Relaxed structures: Pbcn W2C(010) on Pna21 BeSiN2(010)

1 cell of W2C(010) on 1 of BeSiN2(010), with [100] along [001]; the film is strained by −0.7% and −4.3% in the plane and +2.4% along its normal. The learned potential PET-MAD placed the film on the substrate, for up to three pairs of terminations. DFT then relaxed up to 6 Å on each side of the interface, with the rest of the substrate held and the rest of the film rigid, and the same atoms of each slab alone.

The strained slab of Pbcn W2C(010) alone (8 C and 16 W atoms), relaxed in r2SCAN+rVV10:
24
Lattice="4.6722 0 0 0 4.9695 0 0 0 25.6" pbc="T T F"
C 3.073 2.004 7.189
W 2.076 0.337 7.503
W 4.078 3.666 7.503
C 0.741 4.486 8.892
W 4.193 1.169 8.965
W 1.96 2.834 8.967
W 1.939 0.342 10.457
C 0.739 2.002 10.464
W 4.213 3.662 10.458
W 4.274 1.176 12.029
W 1.878 2.826 12.029
C 3.076 4.486 12.047
C 3.076 2.001 13.546
W 1.872 0.333 13.582
W 4.279 3.671 13.581
W 4.214 1.184 15.117
W 1.938 2.817 15.118
C 0.74 4.484 15.145
W 1.946 0.337 16.668
C 0.74 2 16.667
W 4.208 3.667 16.67
W 4.097 1.169 18.075
W 2.051 2.836 18.078
C 3.074 4.487 18.381

The interface (12 Be, 8 C, 24 N, 12 Si and 16 W atoms), relaxed in r2SCAN+rVV10:
72
Lattice="4.6722 0 0 0 4.9695 0 0 0 43.2" pbc="T T F"
N 0.585 2.895 7.32
N 2.971 4.52 7.387
Si 2.186 3.055 7.549
Be 4.576 4.339 7.542
Si 2.341 0.424 8.732
Be 0.004 2.042 8.66
N 2.92 2.042 8.709
N 0.595 0.374 8.761
N 0.569 2.905 10.213
Be 2.33 2.905 10.234
Si 0.003 4.543 10.203
N 2.925 4.585 10.178
N 0.564 0.425 11.606
Be 2.338 0.41 11.618
Si 0.003 2.063 11.619
N 2.926 2.091 11.636
N 0.59 2.878 13.037
Si 2.339 2.907 13.055
N 2.9 4.547 13.072
Be 0.002 4.559 13.056
N 0.59 0.394 14.506
Si 2.339 0.422 14.489
Be 0.002 2.075 14.488
N 2.9 2.062 14.471
N 0.564 2.907 15.942
Be 2.338 2.895 15.925
Si 0.003 4.548 15.924
N 2.926 4.576 15.907
N 0.564 0.422 17.34
Be 2.338 0.41 17.357
Si 0.003 2.063 17.358
N 2.926 2.091 17.375
N 0.59 2.88 18.772
Si 2.339 2.905 18.798
N 2.903 4.546 18.806
Be 0.002 4.557 18.792
N 0.59 0.395 20.233
Si 2.339 0.423 20.217
N 2.899 2.062 20.22
Be 4.67 2.074 20.206
N 0.555 2.923 21.642
N 2.946 4.56 21.629
Be 2.309 2.896 21.714
Si 0.021 4.556 21.671
Be 2.362 0.373 22.988
N 0.643 0.476 23.006
Si 4.612 2.05 23.004
N 2.862 2.073 23.163
C 2.607 4.755 24.832
W 1.435 1.42 24.956
W 3.604 3.076 25.033
C 0.233 2.278 26.445
W 3.679 0.617 26.52
W 1.386 3.964 26.46
W 1.417 1.454 27.979
W 3.666 3.107 27.976
C 0.218 4.764 28.022
W 3.733 0.627 29.559
C 2.541 2.284 29.576
W 1.34 3.93 29.576
W 1.337 1.459 31.111
W 3.743 3.091 31.11
C 2.541 4.76 31.075
W 3.678 0.607 32.646
W 1.403 3.945 32.647
C 0.204 2.277 32.674
W 1.41 1.454 34.197
W 3.673 3.094 34.2
C 0.204 4.761 34.196
W 3.562 0.623 35.604
W 1.516 3.925 35.607
C 2.539 2.275 35.91

The interface (12 Be, 8 C, 24 N, 12 Si and 16 W atoms), relaxed in r2SCAN+rVV10:
72
Lattice="4.6722 0 0 0 4.9695 0 0 0 43.2" pbc="T T F"
N 0.619 0.455 7.424
N 2.988 2.101 7.36
Si 2.255 0.672 7.613
Be 4.55 1.942 7.568
Be 2.351 2.931 8.713
N 0.571 2.904 8.805
Si 0.01 4.538 8.767
N 2.936 4.565 8.755
N 0.56 0.411 10.214
Si 0.004 2.058 10.239
Be 2.334 0.413 10.273
N 2.931 2.089 10.252
N 0.593 2.878 11.646
Si 2.339 2.907 11.66
N 2.9 4.547 11.678
Be 0.002 4.559 11.661
N 0.59 0.394 13.111
Si 2.339 0.422 13.094
Be 0.002 2.075 13.093
N 2.9 2.062 13.076
N 0.564 2.907 14.547
Be 2.338 2.895 14.531
Si 0.003 4.548 14.529
N 2.926 4.576 14.512
N 0.564 0.422 15.946
Be 2.338 0.41 15.962
Si 0.003 2.063 15.964
N 2.926 2.091 15.981
N 0.59 2.878 17.382
Si 2.339 2.907 17.399
N 2.9 4.547 17.417
Be 0.002 4.559 17.4
N 0.592 0.398 18.833
Si 2.342 0.422 18.836
Be 0.001 2.075 18.823
N 2.901 2.063 18.82
Si 0.006 4.547 20.238
N 0.559 2.908 20.269
Be 2.332 2.891 20.281
N 2.931 4.573 20.261
N 0.593 0.455 21.636
Be 2.366 0.411 21.744
N 2.917 2.067 21.74
Si 4.655 2.077 21.692
Be 0.021 4.595 22.932
N 0.588 2.95 23.043
Si 2.314 2.879 23.18
N 2.947 4.497 23.246
C 2.95 2.04 24.73
W 1.809 0.393 25.021
W 4.317 3.596 24.99
W 4.262 1.238 26.354
C 3.034 4.536 26.373
W 1.855 2.817 26.45
W 1.908 0.353 27.973
C 0.678 2.015 27.986
W 4.172 3.7 27.96
W 4.176 1.216 29.525
W 1.909 2.843 29.502
C 0.695 4.505 29.477
W 1.829 0.35 31.06
C 3.033 2.022 31.086
W 4.241 3.692 31.062
W 4.24 1.217 32.594
W 1.827 2.825 32.595
C 3.035 4.506 32.58
W 1.934 0.369 34.182
C 0.697 2.019 34.219
W 4.132 3.671 34.186
W 4.092 1.064 35.483
W 1.964 2.979 35.486
C 0.697 4.509 35.869

The strained slab of Pbcn W2C(010) alone (8 C and 16 W atoms), relaxed in r2SCAN+rVV10:
24
Lattice="4.6722 0 0 0 4.9695 0 0 0 25.6" pbc="T T F"
C 3.098 2.005 7.235
W 1.846 0.47 7.605
W 4.349 3.539 7.605
W 4.335 1.174 8.888
W 1.861 2.836 8.888
C 3.098 4.49 8.88
W 1.981 0.327 10.505
C 0.762 2.005 10.487
W 4.215 3.683 10.505
W 4.236 1.198 12.04
W 1.96 2.813 12.039
C 0.761 4.49 11.999
W 1.893 0.333 13.578
C 3.097 2.006 13.604
W 4.305 3.676 13.58
W 4.304 1.201 15.112
W 1.891 2.809 15.113
C 3.099 4.489 15.098
W 1.998 0.353 16.7
C 0.76 2.003 16.737
W 4.196 3.655 16.704
W 4.156 1.047 18.001
W 2.029 2.963 18.004
C 0.761 4.493 18.388
